Relaxed surfaces of Mo5Ge3 (I4/mcm)

Miller indices refer to the conventional cell with roughly a = 9.8 Å, c = 5.0 Å. A slab's termination, or an adsorbate's site, needn't be the most stable one. Unless it was free, the lattice is the bulk crystal's, which may come from another functional.

A (211) slab (24 Ge and 40 Mo atoms), relaxed in r2SCAN:
64
Lattice="7.3914 0 0 -2.4946 9.8782 0 0 0 27.7735" pbc="T T F"
Ge 3.283 5.013 7.271
Mo 1.102 3.607 7.74
Ge 6.18 2.314 7.844
Ge -0.958 7.29 7.933
Mo 3.571 2.249 8.137
Mo 5.503 4.881 8.63
Mo 1.285 6.197 8.688
Mo 0.291 9.651 8.827
Mo 3.754 6.871 9.197
Ge -2.183 9.029 9.344
Mo 0.935 1.757 9.38
Mo 5.365 0.389 9.49
Mo 2.91 4.028 9.722
Ge 0.218 4.389 10.118
Mo 5.551 2.922 10.493
Ge 1.652 8.2 10.462
Ge 3.259 1.639 10.684
Mo -0.692 7.018 10.712
Ge 4.665 5.493 11.16
Ge 7.011 0.748 11.428
Mo 2.047 5.74 11.411
Mo 3.903 8.121 11.825
Mo -0.484 9.582 11.813
Mo 1.159 2.909 12.032
Mo 4.55 0.367 12.514
Mo 3.701 3.563 12.639
Mo -0.662 5.09 12.636
Mo 1.21 7.432 13.022
Ge 6.137 2.467 13.056
Ge -1.421 7.708 13.33
Mo 3.887 6.239 13.741
Ge 2.455 1.647 13.861
Ge 1.61 4.98 13.913
Mo 0.178 0.387 14.032
Ge 2.992 8.797 14.443
Ge 5.32 4.16 14.718
Mo 0.361 9.073 14.752
Mo 4.727 1.536 15.138
Mo 0.364 3.063 15.135
Mo -0.485 6.259 15.26
Mo 2.906 3.717 15.742
Mo 5.059 8.384 15.948
Mo 2.055 6.923 15.96
Ge 4.445 5.878 16.345
Mo 2.018 0.886 16.362
Ge 6.792 1.133 16.614
Ge 0.807 4.987 17.09
Mo 2.263 9.486 17.062
Mo 5.906 3.704 17.28
Ge -0.081 8.304 17.312
Ge 3.847 2.237 17.655
Mo 1.155 2.599 18.051
Mo -1.3 6.237 18.283
Mo 3.13 4.869 18.394
Ge 3.754 7.475 18.429
Mo -2.183 9.634 18.576
Mo 1.28 6.854 18.946
Mo 2.78 0.429 19.086
Mo 5.953 1.745 19.143
Mo 0.495 4.378 19.637
Ge 2.529 9.215 19.84
Ge 5.277 4.312 19.93
Mo 2.963 3.019 20.034
Ge 0.782 1.613 20.502

A (110) slab (24 Ge and 40 Mo atoms), relaxed in r2SCAN:
64
Lattice="7.3914 0 0 -3.3261 9.3421 0 0 0 28.5064" pbc="T T F"
Ge 6.948 1.139 7.382
Ge 6.051 3.571 7.403
Ge 3.235 1.169 8.205
Ge 1.676 5.821 8.18
Mo 1.114 3.045 8.452
Mo 3.647 3.87 8.518
Mo 2.081 8.666 8.504
Mo -0.242 7.789 8.566
Mo 1.021 0.352 9.45
Mo -0.614 5.082 9.427
Mo 5.494 1.961 9.457
Mo 3.848 6.631 9.514
Mo 2.883 2.324 10.732
Mo 2.008 4.688 10.722
Mo 1.191 6.982 10.742
Mo 3.697 0.024 10.765
Ge 0.229 2.707 10.78
Ge 4.674 4.312 10.772
Ge -1.441 7.405 10.759
Ge 2.995 8.954 10.82
Mo 1.012 0.361 12.111
Mo 5.562 1.985 12.148
Mo -0.664 5.043 12.095
Mo 3.881 6.646 12.093
Ge 3.28 1.179 13.106
Ge 1.615 5.832 13.093
Mo 1.178 3.052 13.189
Mo 3.699 3.957 13.154
Mo -0.473 7.722 13.172
Mo 2.055 8.613 13.221
Ge 6.141 3.509 14.247
Ge 5.304 5.837 14.249
Ge -0.413 1.162 14.259
Ge -2.902 8.176 14.257
Mo 4.55 1.619 15.318
Mo 0.347 5.4 15.285
Mo 2.875 6.291 15.335
Mo 2.029 0.714 15.352
Ge 2.448 3.492 15.4
Ge 0.787 8.182 15.413
Mo 0.166 2.686 16.358
Mo 4.716 4.31 16.396
Mo -1.479 7.367 16.413
Mo 3.066 8.97 16.411
Ge 1.054 0.359 17.734
Ge 5.5 1.964 17.727
Mo 2.032 4.647 17.741
Ge -0.593 5.059 17.686
Ge 3.844 6.608 17.747
Mo 2.845 2.347 17.774
Mo 1.212 7.031 17.764
Mo 0.394 9.325 17.785
Mo 0.234 2.71 19.049
Mo -1.446 7.382 18.992
Mo 4.708 4.319 19.057
Mo 3.016 8.931 19.08
Mo 2.644 6.224 19.94
Mo 2.081 0.801 19.989
Mo 0.321 5.347 20.002
Mo 4.614 1.626 20.055
Ge 2.493 3.502 20.301
Ge 0.726 8.192 20.326
Ge -0.323 1.1 21.103
Ge -1.219 3.532 21.124

A (100) slab (18 Ge and 30 Mo atoms), relaxed in r2SCAN:
48
Lattice="4.9583 0 0 0 9.8475 0 0 0 29.7458" pbc="T T F"
Mo 2.479 0.772 7.711
Mo 0 9.076 7.711
Ge 0 1.849 8.103
Ge 2.479 7.999 8.103
Mo 2.479 2.629 9.318
Mo 0 7.218 9.318
Ge 1.24 4.924 9.728
Ge 3.719 4.924 9.728
Mo 1.24 0 9.939
Mo 3.719 0 9.939
Mo 0 2.649 10.69
Mo 2.479 7.198 10.69
Ge 2.479 1.646 11.648
Ge 0 8.201 11.648
Mo 2.479 4.207 12.152
Mo 0 5.641 12.152
Mo 0 0.785 12.614
Mo 2.479 9.062 12.614
Ge 0 3.286 13.213
Ge 2.479 6.562 13.213
Mo 2.479 2.27 14.119
Mo 0 7.577 14.119
Ge 1.24 0 14.873
Ge 3.719 0 14.873
Mo 1.24 4.924 14.873
Mo 3.719 4.924 14.873
Mo 0 2.27 15.627
Mo 2.479 7.577 15.627
Ge 2.479 3.286 16.532
Ge 0 6.562 16.532
Mo 2.479 0.785 17.132
Mo 0 9.062 17.132
Mo 0 4.207 17.594
Mo 2.479 5.641 17.594
Ge 0 1.646 18.098
Ge 2.479 8.201 18.098
Mo 2.479 2.649 19.056
Mo 0 7.198 19.056
Mo 1.24 0 19.806
Mo 3.719 0 19.806
Ge 1.24 4.924 20.018
Ge 3.719 4.924 20.018
Mo 0 2.629 20.428
Mo 2.479 7.218 20.428
Ge 2.479 1.849 21.643
Ge 0 7.999 21.643
Mo 0 0.772 22.034
Mo 2.479 9.076 22.034

A (101) slab (18 Ge and 30 Mo atoms), relaxed in r2SCAN:
48
Lattice="7.3914 0 0 0.8315 7.3444 0 0 0 27.1796" pbc="T T F"
Ge 5.65 0.664 7.724
Ge 2.077 1.775 7.733
Mo 1.264 4.29 7.681
Mo 6.357 5.419 7.984
Ge 3.59 5.464 8.126
Mo 4.44 2.999 8.198
Mo 1.414 6.942 8.428
Mo 7.029 2.652 8.842
Mo 3.6 0.228 9.489
Mo 2.656 3.459 10.121
Ge 7.901 4.895 10.054
Mo 5.294 4.818 10.165
Ge 1.319 1.202 10.251
Mo 7.047 7.321 10.376
Ge 4.92 2.189 10.655
Mo 2.674 5.939 11.025
Mo 7.194 2.855 11.739
Ge 4.952 6.629 12.084
Mo 2.874 1.512 12.406
Ge 0.422 0.364 12.465
Mo 4.527 4.048 12.476
Mo 7.198 5.422 12.611
Ge 1.91 3.921 12.832
Mo 5.361 1.226 13.277
Mo 2.862 6.119 13.902
Ge 6.313 3.424 14.348
Mo 1.024 1.923 14.569
Mo 3.696 3.297 14.703
Ge 7.801 6.981 14.715
Mo 5.349 5.832 14.773
Ge 3.271 0.715 15.096
Mo 1.029 4.489 15.44
Mo 5.549 1.405 16.154
Ge 3.303 5.155 16.525
Mo 1.176 0.024 16.804
Ge 6.904 6.142 16.928
Mo 2.929 2.527 17.015
Ge 0.322 2.449 17.125
Mo 5.566 3.886 17.059
Mo 4.623 7.117 17.691
Mo 1.194 4.693 18.337
Mo 6.809 0.403 18.752
Mo 3.783 4.346 18.982
Ge 4.633 1.88 19.053
Mo 1.866 1.925 19.196
Ge 6.146 5.57 19.447
Mo 6.959 3.055 19.498
Ge 2.572 6.68 19.455

A (112) slab (30 Ge and 50 Mo atoms), relaxed in r2SCAN:
80
Lattice="7.3914 0 0 0 13.9264 0 0 0 26.2577" pbc="T T F"
Mo 6.034 3.482 7.556
Ge 2.831 10.445 7.644
Ge 4.969 1.046 8.071
Mo 2.599 2.092 8.069
Mo 2.599 4.872 8.069
Ge 4.969 5.917 8.071
Ge 1.1 7.046 8.105
Ge 1.1 13.844 8.105
Mo 3.54 8.08 8.309
Mo 3.54 12.81 8.309
Mo 6.205 7.977 9.134
Mo 6.205 12.912 9.134
Mo 7.137 2.023 9.219
Mo 7.137 4.94 9.219
Ge 7.095 10.445 9.184
Mo 4.574 3.482 9.478
Mo 4.593 10.445 9.499
Mo 1.832 9.1 9.942
Mo 1.832 11.789 9.942
Ge 1.754 3.482 10.122
Mo 2.832 1.117 10.288
Mo 2.832 5.847 10.288
Ge 0.499 0.003 10.767
Ge 0.499 6.96 10.767
Ge 4.112 8.113 10.848
Ge 4.112 12.776 10.848
Mo 5.384 1.088 11.2
Mo 5.384 5.875 11.2
Ge 6.309 3.482 11.534
Mo 6.428 9.107 11.612
Mo 6.428 11.782 11.612
Mo 3.671 3.482 11.95
Mo 3.71 10.445 11.902
Ge 1.115 10.445 12.329
Mo 0.981 2.133 12.367
Mo 0.981 4.83 12.367
Mo 2 8.036 12.721
Mo 2 12.853 12.721
Ge 3.28 1.144 13.129
Ge 3.28 5.819 13.129
Ge 6.976 6.967 13.129
Ge 6.976 13.922 13.129
Mo 4.56 8.036 13.536
Mo 4.56 12.853 13.536
Mo 5.579 2.133 13.89
Mo 5.579 4.83 13.89
Ge 5.445 10.445 13.928
Mo 2.889 3.482 14.308
Mo 2.85 10.445 14.355
Mo 0.131 9.107 14.646
Mo 0.131 11.782 14.646
Ge 0.25 3.482 14.724
Mo 1.176 1.088 15.058
Mo 1.176 5.875 15.058
Ge 2.448 8.113 15.41
Ge 2.448 12.776 15.41
Ge 6.06 0.003 15.49
Ge 6.06 6.96 15.49
Mo 3.728 1.117 15.969
Mo 3.728 5.847 15.969
Ge 4.805 3.482 16.136
Mo 4.727 9.1 16.316
Mo 4.727 11.789 16.316
Mo 1.986 3.482 16.779
Mo 1.967 10.445 16.759
Mo 6.815 2.023 17.039
Mo 6.815 4.94 17.039
Mo 0.355 7.977 17.124
Ge 6.856 10.445 17.074
Mo 0.355 12.912 17.124
Mo 3.02 8.08 17.949
Mo 3.02 12.81 17.949
Ge 1.591 1.046 18.187
Mo 3.961 2.092 18.189
Mo 3.961 4.872 18.189
Ge 1.591 5.917 18.187
Ge 5.46 7.046 18.152
Ge 5.46 13.844 18.152
Ge 3.729 10.445 18.614
Mo 0.526 3.482 18.702

A (312) slab (36 Ge and 60 Mo atoms), relaxed in r2SCAN:
96
Lattice="7.3914 0 0 -3.3261 16.7696 0 0 0 27.1197" pbc="T T F"
Ge 4.105 10.101 7.435
Ge -0.357 7.301 7.467
Mo 1.932 8.633 7.621
Mo 4.447 7.266 7.752
Mo 3.626 4.784 8.063
Ge 1.211 3.735 8.417
Ge -0.142 12.172 8.513
Mo 6.228 5.106 8.748
Mo -1.068 9.675 8.734
Mo 1.776 6.467 8.867
Ge 5.002 2.765 9.053
Mo 2.106 10.976 9.056
Ge 0.44 0.187 9.337
Mo 2.661 1.683 9.432
Mo 1.903 16.767 9.618
Mo 3.732 8.645 9.652
Mo 4.58 11.516 9.686
Mo 1.086 14.318 9.851
Ge 1.048 8.913 10.1
Ge 4.115 6.136 10.155
Mo -0.99 7.378 10.187
Ge -1.366 13.599 10.24
Mo -0.209 2.562 10.523
Mo 3.718 14.788 10.626
Ge 0.504 5.055 10.665
Mo -0.74 16.161 10.712
Mo 2.898 3.945 10.827
Mo 0.136 11.354 11.184
Ge 2.48 12.587 11.191
Ge -1.9 9.77 11.341
Mo 4.56 1.588 11.477
Mo 5.385 4.453 11.623
Mo 2.871 9.991 11.645
Mo 1.998 7.088 11.686
Mo 7.206 0.25 12.046
Ge 1.881 1.802 11.966
Ge 1.568 15.821 12.046
Mo 4.527 7.589 12.415
Mo 4.756 12.227 12.486
Ge -0.414 6.419 12.583
Ge -2.018 14.776 12.596
Mo 0.167 9.102 12.712
Mo 0.368 13.666 12.733
Mo 0.996 4.146 13.118
Ge 6.309 2.622 13.215
Ge 3.283 5.432 13.194
Mo -0.514 16.751 13.548
Mo 3.705 2.829 13.563
Mo 2.023 11.338 13.556
Mo 2.916 14.186 13.572
Ge 2.445 8.736 13.925
Ge -0.58 11.546 13.904
Mo 4.733 10.022 14.002
Mo 5.36 0.501 14.387
Mo 5.561 5.065 14.408
Ge -1.249 7.749 14.537
Ge -2.971 16.161 14.524
Mo 0.972 1.94 14.634
Mo 1.201 6.578 14.704
Mo -1.478 13.917 15.073
Ge 0.835 15.116 15.073
Ge 3.847 12.366 15.154
Mo 3.731 7.079 15.434
Mo 2.857 4.176 15.475
Mo 0.344 9.715 15.497
Mo 1.168 12.579 15.643
Ge 0.237 4.398 15.779
Ge 3.248 1.58 15.928
Mo 5.592 2.814 15.936
Mo 2.83 10.223 16.292
Mo 3.142 14.776 16.407
Ge 5.224 9.113 16.455
Mo -1.316 16.149 16.494
Mo -1.454 11.605 16.597
Ge 7.094 0.569 16.88
Mo -0.673 6.789 16.933
Ge 4.68 5.254 17.02
Ge 1.614 8.031 16.965
Mo 1.317 16.619 17.268
Mo 1.148 2.651 17.434
Mo 1.996 5.523 17.467
Mo 0.499 14.17 17.502
Mo 3.068 12.484 17.687
Ge -2.104 13.98 17.782
Mo 3.623 3.192 18.064
Ge 0.727 11.402 18.067
Mo 3.952 7.7 18.253
Mo -0.595 4.493 18.386
Mo -0.5 9.062 18.372
Ge 5.871 1.995 18.606
Ge 4.517 10.433 18.703
Mo 2.102 9.384 19.057
Mo 1.281 6.902 19.367
Mo 3.796 5.534 19.499
Ge 1.624 4.067 19.685
Ge -1.307 6.866 19.653

A (321) slab (30 Ge and 50 Mo atoms), relaxed in r2SCAN:
80
Lattice="7.3914 0 0 3.2337 13.5961 0 0 0 25.7716" pbc="T T F"
Ge 3.203 4.177 7.29
Ge 6.288 6.196 7.388
Ge 5.101 13.586 7.499
Mo 7.848 8.313 7.79
Mo 7.768 13.172 7.888
Mo 1.137 2.68 8.005
Ge 5.312 8.44 7.985
Mo 5.802 11.068 7.951
Ge 6.254 1.498 8.197
Mo 2.988 9.416 8.322
Ge 8.291 10.784 8.296
Mo 8.687 5.679 8.37
Mo 3.654 1.735 8.63
Mo 5.446 4.115 8.63
Mo 3.019 12.292 8.611
Mo 3.755 6.393 8.723
Ge 9.079 7.898 9.836
Mo 2.868 3.744 9.908
Mo 6.007 12.742 9.9
Mo 0.957 1.381 10.03
Ge 4.543 10.443 9.978
Ge 7.588 4.138 10.11
Mo 6.657 6.837 10.12
Mo 5.444 0.01 10.348
Mo 7.011 9.66 10.465
Mo 5.56 2.752 10.867
Ge 4.659 5.442 10.944
Mo 9.351 10.423 10.922
Mo 3.963 8.152 10.969
Ge 3.637 12.532 11.103
Mo 2.038 5.711 11.154
Ge 3.287 1.561 11.256
Ge 7.364 12.044 11.962
Ge 6.985 0.987 12.309
Mo 1.185 3.173 12.35
Mo 8.583 7.752 12.357
Mo 6.76 5.415 12.453
Ge 5.996 8.134 12.519
Mo 5.117 10.803 12.5
Mo 3.709 3.927 12.833
Mo 2.019 0.085 12.939
Mo 3.845 6.805 13.272
Ge 2.966 9.474 13.253
Mo 9.593 12.193 13.319
Mo 4.543 0.839 13.422
Mo 7.77 9.856 13.415
Ge 6.135 3.025 13.462
Ge 1.598 5.564 13.809
Ge 2.441 2.451 14.516
Mo 6.924 11.897 14.618
Ge 5.325 5.077 14.669
Mo 7.002 7.185 14.85
Mo 4.999 9.456 14.803
Ge 4.303 12.166 14.828
Mo 7.56 1.26 14.904
Mo 1.951 7.948 15.307
Mo 7.675 4.002 15.424
Mo 4.772 2.631 15.741
Mo 9.696 10.771 15.652
Ge 8.766 13.47 15.662
Ge 4.419 7.165 15.794
Mo 2.861 0.268 15.864
Mo 2.955 4.866 15.872
Ge 7.274 9.71 15.936
Mo 5.207 11.215 17.048
Mo 2.074 2.277 17.142
Mo 3.516 13.493 17.141
Mo 5.943 5.316 17.16
Mo 5.974 8.192 17.449
Mo 7.666 11.929 17.401
Ge 8.062 6.824 17.476
Ge 6.865 2.514 17.574
Mo 4.591 1.332 17.767
Mo 3.16 6.541 17.821
Ge 3.65 9.168 17.786
Mo 1.194 4.436 17.883
Mo 8.506 9.295 17.982
Ge 3.861 4.022 18.273
Ge 10.066 11.412 18.384
Ge 5.759 13.431 18.481

A (211) slab (24 Ge and 40 Mo atoms), relaxed in r2SCAN:
64
Lattice="7.3914 0 0 -2.4946 9.8782 0 0 0 27.2567" pbc="T T F"
Ge -0.005 5.713 7.456
Mo 4.915 6.58 7.748
Mo 5.522 3.911 7.801
Ge 2.655 7.707 7.912
Mo 0.162 8.333 7.869
Ge 1.864 1.021 8.067
Mo 4.605 0.329 8.156
Ge 3.118 4.825 8.329
Mo 4.691 9.208 8.707
Ge 6.587 1.844 8.784
Mo 0.9 3.762 8.919
Mo 3.811 2.359 9.387
Ge -1.153 7.215 9.673
Mo 1.267 6.337 9.932
Mo 5.443 4.768 10.031
Mo 0.3 9.45 10.135
Mo 3.613 6.941 10.447
Mo 5.409 0.318 10.718
Mo 1 1.729 10.713
Mo 2.874 4.102 11.072
Ge -2.099 8.991 11.189
Ge 0.228 4.341 11.413
Ge 3.266 1.652 11.944
Mo 5.532 2.87 11.887
Ge 1.665 8.247 11.951
Mo -0.635 6.965 12.164
Ge 4.61 5.534 12.527
Ge 6.991 0.827 12.799
Mo 2.009 5.741 12.783
Mo 3.898 8.142 13.251
Mo -0.463 9.653 13.264
Mo 1.188 2.919 13.395
Mo 4.54 0.395 13.862
Mo 3.697 3.538 13.993
Mo -0.664 5.049 14.006
Ge 6.129 2.486 14.458
Mo 1.225 7.451 14.474
Ge -1.377 7.657 14.73
Mo 3.868 6.227 15.092
Ge 2.462 1.662 15.312
Ge 1.568 4.944 15.306
Mo 0.196 0.443 15.37
Ge 3.006 8.85 15.844
Ge 5.333 4.201 16.068
Mo 0.36 9.089 16.185
Mo 4.728 1.584 16.544
Mo 0.319 2.995 16.539
Mo -0.38 6.251 16.81
Mo 2.934 3.741 17.122
Mo 5.182 8.423 17.225
Mo 1.967 6.854 17.325
Ge 4.386 5.977 17.583
Mo 1.917 0.954 17.869
Mo 2.334 9.429 18.338
Ge 6.533 1.47 18.473
Mo 5.934 3.984 18.549
Ge 0.116 8.366 18.928
Mo 1.123 2.984 19.1
Ge 3.864 2.292 19.189
Ge 0.579 5.485 19.345
Mo 3.072 4.858 19.388
Mo 5.71 6.611 19.509
Mo -2.288 9.28 19.456
Ge 3.239 7.479 19.801
